Relaxed crystal structures

LiBePO4 (I-4), relaxed in PBE:
{"group": "I-4", "cell": {"a": 4.472, "c": 7.164}, "sites": [["P", "2a", 0, 0, 0], ["Be", "2c", 0, 0.5, 0.25], ["Li", "2d", 0, 0.5, 0.75], ["O", "8g", 0.1605, 0.2347, 0.1244]]}

BeP2O6 (I-42d), relaxed in PBE:
{"group": "I-42d", "cell": {"a": 4.674, "c": 21.3}, "sites": [["Be", "4a", 0, 0, 0], ["P", "8c", 0, 0, 0.3303], ["O", "16e", 0.2518, 0.1233, 0.0449], ["O", "8d", 0.6246, 0.25, 0.125]]}

BPO4 (Cc), relaxed in PBE:
{"group": "Cc", "cell": {"a": 4.469, "b": 7.989, "c": 7.543, "beta": 90.05}, "sites": [["P", "4a", 0, 0.3366, 0], ["B", "4a", -0.0006, 0.3361, 0.3742], ["O", "4a", 0.1183, 0.3473, 0.1921], ["O", "4a", 0.867, 0.504, 0.933], ["O", "4a", 0.7493, 0.204, 0.9941], ["O", "4a", 0.2668, 0.2934, 0.8787]]}
